Relaxed surfaces of BaMg2Si2Li2 (R-3m)

Miller indices refer to the conventional cell with roughly a = 4.5 Å, c = 26.1 Å. A slab's termination, or an adsorbate's site, needn't be the most stable one. Unless it was free, the lattice is the bulk crystal's, which may come from another functional.

A (0001) slab (4 Ba, 8 Li, 8 Mg and 8 Si atoms), relaxed in r2SCAN+rVV10:
28
Lattice="4.5558 0 0 0 7.8908 0 0 0 33.1957" pbc="T T F"
Ba 0 0.233 8.233
Li 0 5.13 9.917
Si 2.278 6.65 10.213
Si 0 2.565 10.389
Li 2.278 1.356 10.564
Mg 2.278 3.977 11.262
Mg 0 7.832 11.517
Mg 0 2.666 13.05
Mg 2.278 6.532 13.072
Li 2.278 1.312 14.011
Li 0 5.257 14.108
Si 2.278 3.953 14.167
Si 0 7.87 14.222
Ba 0 2.629 16.575
Ba 2.278 6.577 16.621
Si 2.278 1.336 18.974
Si 0 5.253 19.028
Li 2.278 3.949 19.088
Li 0 0.003 19.185
Mg 0 2.674 20.124
Mg 2.278 6.54 20.146
Mg 2.278 1.374 21.679
Mg 0 5.229 21.933
Li 0 7.85 22.632
Si 2.278 6.641 22.806
Si 0 2.555 22.982
Li 2.278 4.076 23.279
Ba 2.278 1.082 24.963

A (0001) slab (2 Ba, 4 Li, 4 Mg and 4 Si atoms), relaxed in r2SCAN+rVV10 with the first 4 atoms held:
14
Lattice="4.5558 0 0 -2.2779 3.9454 0 0 0 30.7999" pbc="T T F"
Mg 0 2.63 13.056
Li 2.278 1.315 14.074
Si 0 0 14.202
Ba 0 2.63 16.598
Ba 0 0 8.003
Si 0 2.63 10.229
Li 2.278 1.315 10.438
Mg 0 0 11.476
Si 2.278 1.315 18.914
Li 0 0 19.184
Mg 0 2.63 20.11
Mg 2.278 1.315 21.859
Si 0 2.63 22.758
Li 0 0 23.604

A (10-11) slab (4 Ba, 8 Li, 8 Mg and 8 Si atoms), relaxed in r2SCAN+rVV10:
28
Lattice="4.5558 0 0 -2.2779 8.7967 0 0 0 31.9499" pbc="T T F"
Li 2.278 5.687 7.959
Si 0 6.255 9.261
Mg 0 3.664 9.741
Ba 2.278 8.755 9.994
Mg 2.278 5.36 10.713
Si 2.278 2.549 10.954
Li 0 6.56 11.846
Li 0 2.777 12.323
Si 2.278 6.854 13.126
Mg 2.278 4.1 13.462
Ba 2.278 0.579 14.016
Mg 0 5.893 14.568
Si 0 3.158 14.923
Li 2.278 7.096 15.739
Li 2.278 3.471 16.211
Si 0 7.408 17.027
Mg 0 4.673 17.382
Ba 0 1.191 17.934
Mg 2.278 6.466 18.487
Si 2.278 3.713 18.823
Li 0 7.789 19.627
Li 0 4.006 20.104
Si 2.278 8.017 20.996
Mg 2.278 5.207 21.237
Ba 2.278 1.811 21.956
Mg 0 6.902 22.208
Si 0 4.311 22.688
Li 2.278 4.879 23.991

A (01-15) slab (4 Ba, 8 Li, 8 Mg and 8 Si atoms), relaxed in r2SCAN+rVV10:
28
Lattice="4.5558 0 0 2.2779 10.9038 0 0 0 27.264" pbc="T T F"
Mg 4.556 2.707 8.088
Li 2.278 5.205 8.122
Si 2.278 1.181 8.381
Ba 4.556 8.608 9.02
Li 4.556 0.343 9.293
Si 4.556 5.082 9.502
Mg 2.278 3.309 10.015
Mg 2.278 0.517 11.057
Si 2.278 9.643 11.38
Li 4.556 3.383 11.63
Ba 2.278 6.158 11.97
Li 4.556 8.971 12.536
Si 2.278 2.67 12.783
Mg 4.556 0.973 13.085
Mg 2.278 8.937 14.179
Si 4.556 7.241 14.481
Li 2.278 0.94 14.728
Ba 4.556 3.753 15.294
Li 2.278 6.528 15.634
Si 4.556 0.268 15.884
Mg 4.556 9.394 16.207
Mg 4.556 6.602 17.249
Si 2.278 4.828 17.762
Li 2.278 9.568 17.972
Ba 2.278 1.303 18.244
Si 4.556 8.729 18.883
Li 4.556 4.705 19.142
Mg 2.278 7.203 19.176

A (01-12) slab (8 Ba, 16 Li, 16 Mg and 16 Si atoms), relaxed in r2SCAN+rVV10:
56
Lattice="9.0868 0 0 0 9.1115 0 0 0 30.9061" pbc="T T F"
Ba 0.118 0 8.165
Li 5.895 2.372 8.387
Li 5.895 6.74 8.387
Mg 3.322 4.556 9.065
Mg 3.574 0 9.162
Si 6.185 0 9.66
Si 2.01 2.188 9.806
Si 5.905 4.556 9.803
Si 2.01 6.923 9.806
Mg 4.558 2.34 10.774
Mg 4.558 6.771 10.774
Li 1.479 4.556 10.988
Li 1.698 0 11.208
Ba 7.961 2.327 11.549
Ba 7.961 6.785 11.549
Li 5.215 0 12.215
Li 5.2 4.556 12.324
Mg 2.254 2.299 12.706
Mg 2.254 6.812 12.706
Si 4.902 2.262 13.548
Si 4.902 6.849 13.548
Si 0.778 0 13.627
Si 0.779 4.556 13.558
Mg 3.419 0 14.429
Mg 3.405 4.556 14.459
Li 0.478 2.293 14.879
Li 0.478 6.819 14.879
Ba 6.814 0 15.412
Ba 6.791 4.556 15.494
Li 4.041 2.263 16.027
Li 4.041 6.849 16.027
Mg 1.113 0 16.447
Mg 1.099 4.556 16.477
Si 3.74 0 17.348
Si 3.74 4.556 17.279
Si 8.704 2.293 17.358
Si 8.704 6.818 17.358
Mg 2.265 2.257 18.2
Mg 2.265 6.855 18.2
Li 8.405 0 18.582
Li 8.391 4.556 18.691
Ba 5.645 2.229 19.357
Ba 5.645 6.882 19.357
Li 2.821 4.556 19.698
Li 3.039 0 19.918
Mg 9.048 2.215 20.132
Mg 9.048 6.896 20.132
Si 7.7 0 21.103
Si 2.509 2.367 21.1
Si 2.509 6.744 21.1
Si 7.42 4.556 21.247
Mg 0.945 4.556 21.744
Mg 1.196 0 21.841
Li 7.711 2.184 22.519
Li 7.711 6.928 22.519
Ba 4.401 4.556 22.741
